Relaxed surfaces of CoFeNi4 (Pmmm)

Miller indices refer to the conventional cell with roughly a = 2.5 Å, b = 7.5 Å, c = 3.5 Å. A slab's termination, or an adsorbate's site, needn't be the most stable one. Unless it was free, the lattice is the bulk crystal's, which may come from another functional.

A (101) slab (6 Co, 6 Fe and 24 Ni atoms, net moment 45.9 μB), relaxed in r2SCAN:
36
Lattice="4.2831 0 0 0 7.4529 0 0 0 24.228" pbc="T T F"
Fe 2.201 3.726 6.994
Co 4.278 0 7.146
Ni 2.132 1.225 7.118
Ni 0.02 2.462 7.109
Ni 0.02 4.991 7.109
Ni 2.132 6.228 7.118
Co 2.864 0 9.094
Ni 0.72 1.226 9.092
Ni 2.853 2.478 9.067
Fe 0.738 3.726 9.059
Ni 2.853 4.975 9.067
Ni 0.72 6.227 9.092
Co 1.439 0 11.117
Ni 3.579 1.231 11.103
Ni 1.441 2.467 11.105
Fe 3.582 3.726 11.103
Ni 1.441 4.986 11.105
Ni 3.579 6.222 11.103
Co 0.009 0 13.11
Ni 2.153 1.231 13.125
Ni 0.008 2.467 13.123
Fe 2.149 3.726 13.125
Ni 0.008 4.986 13.123
Ni 2.153 6.222 13.125
Co 2.868 0 15.134
Ni 0.728 1.226 15.136
Ni 0.728 6.227 15.136
Ni 2.879 2.478 15.161
Fe 0.711 3.726 15.169
Ni 2.879 4.975 15.161
Co 1.453 0 17.082
Ni 3.599 1.225 17.11
Ni 1.428 2.462 17.119
Ni 1.428 4.991 17.119
Ni 3.599 6.228 17.11
Fe 3.531 3.726 17.234

A (031) slab (6 Co, 6 Fe and 24 Ni atoms, net moment 46 μB), relaxed in r2SCAN:
36
Lattice="2.4692 0 0 0 12.8754 0 0 0 24.3015" pbc="T T F"
Ni 0 0.026 7.072
Ni 1.235 2.136 7.088
Ni 1.235 6.465 7.126
Ni 0 8.577 7.111
Fe 1.235 10.741 7.129
Co 0 4.301 7.16
Fe 1.235 0.721 9.099
Ni 0 2.878 9.076
Ni 1.235 5.033 9.1
Co 0 7.155 9.122
Ni 1.235 9.285 9.107
Ni 0 11.442 9.127
Ni 0 1.425 11.145
Fe 1.235 3.582 11.134
Ni 0 5.746 11.123
Ni 1.235 7.888 11.135
Co 0 10.024 11.132
Ni 1.235 12.162 11.154
Ni 1.235 10.735 13.147
Ni 1.235 2.134 13.167
Ni 0 4.275 13.178
Fe 1.235 6.44 13.167
Ni 0 8.597 13.156
Co 0 12.873 13.169
Ni 1.235 0.736 15.194
Co 0 2.866 15.179
Ni 1.235 4.988 15.201
Ni 0 7.144 15.225
Fe 1.235 9.301 15.202
Ni 0 11.455 15.175
Co 0 5.721 17.141
Ni 0 1.445 17.19
Ni 1.235 3.557 17.176
Ni 1.235 7.886 17.214
Ni 0 9.996 17.229
Fe 1.235 12.156 17.172

A (021) slab (10 Co, 10 Fe and 40 Ni atoms, net moment 76.4 μB), relaxed in r2SCAN:
60
Lattice="2.4692 0 0 0 20.4487 0 0 0 26.8953" pbc="T T F"
Fe 1.235 1.533 7.194
Ni 0 3.647 7.522
Ni 0 13.884 7.606
Ni 1.235 5.705 7.927
Ni 1.235 15.931 7.944
Co 0 7.796 8.41
Co 0 18.025 8.423
Ni 1.235 20.114 8.7
Ni 1.235 9.91 8.787
Ni 0 11.996 9.141
Ni 0 1.774 9.234
Fe 1.235 3.91 9.632
Fe 1.235 14.134 9.654
Ni 0 6.029 10.021
Ni 0 16.258 10.048
Ni 1.235 8.144 10.445
Ni 1.235 18.367 10.469
Co 0 -0.002 10.87
Co 0 10.222 10.881
Ni 1.235 2.096 11.345
Ni 1.235 12.307 11.29
Ni 0 4.197 11.773
Ni 0 14.412 11.783
Fe 1.235 6.31 12.172
Fe 1.235 16.531 12.184
Ni 0 8.431 12.574
Ni 0 18.65 12.592
Ni 1.235 0.298 12.997
Ni 1.235 10.531 12.992
Co 0 2.396 13.448
Co 0 12.62 13.448
Ni 1.235 4.493 13.898
Ni 1.235 14.71 13.903
Ni 0 6.591 14.303
Ni 0 16.809 14.321
Fe 1.235 8.709 14.711
Fe 1.235 18.931 14.724
Ni 0 0.594 15.122
Ni 0 10.828 15.113
Ni 1.235 2.695 15.551
Ni 1.235 12.933 15.605
Co 0 4.794 16.025
Co 0 15.018 16.014
Ni 1.235 6.873 16.426
Ni 1.235 17.096 16.45
Ni 0 8.982 16.847
Ni 0 19.211 16.874
Fe 1.235 11.106 17.241
Fe 1.235 0.881 17.263
Ni 0 3.018 17.662
Ni 0 13.244 17.754
Ni 1.235 15.331 18.108
Ni 1.235 5.126 18.195
Co 0 7.215 18.472
Co 0 17.445 18.486
Ni 1.235 9.309 18.951
Ni 1.235 19.536 18.968
Ni 0 11.356 19.289
Ni 0 1.145 19.374
Fe 1.235 3.259 19.702

A (010) slab (4 Co, 4 Fe and 16 Ni atoms, net moment 30.6 μB), relaxed in r2SCAN with the first 10 atoms held:
24
Lattice="2.4692 0 0 0 6.9994 0 0 0 29.0459" pbc="T T F"
Fe 1.235 1.75 12.023
Fe 1.235 5.25 12.023
Ni 0 0 13.285
Ni 0 3.5 13.285
Ni 1.235 1.75 14.523
Ni 1.235 5.25 14.523
Co 0 0 15.749
Co 0 3.5 15.749
Ni 1.235 1.75 16.976
Ni 1.235 5.25 16.976
Ni 1.235 1.75 7.168
Co 0 0.024 8.352
Co 0 3.476 8.352
Ni 1.235 5.25 9.442
Ni 1.235 1.75 9.516
Ni 0 3.516 10.762
Ni 0 6.983 10.762
Ni 0 0.017 18.21
Ni 0 3.483 18.21
Fe 1.235 1.75 19.507
Fe 1.235 5.25 19.465
Ni 0 0.011 20.719
Ni 0 3.489 20.719
Ni 1.235 5.25 21.816
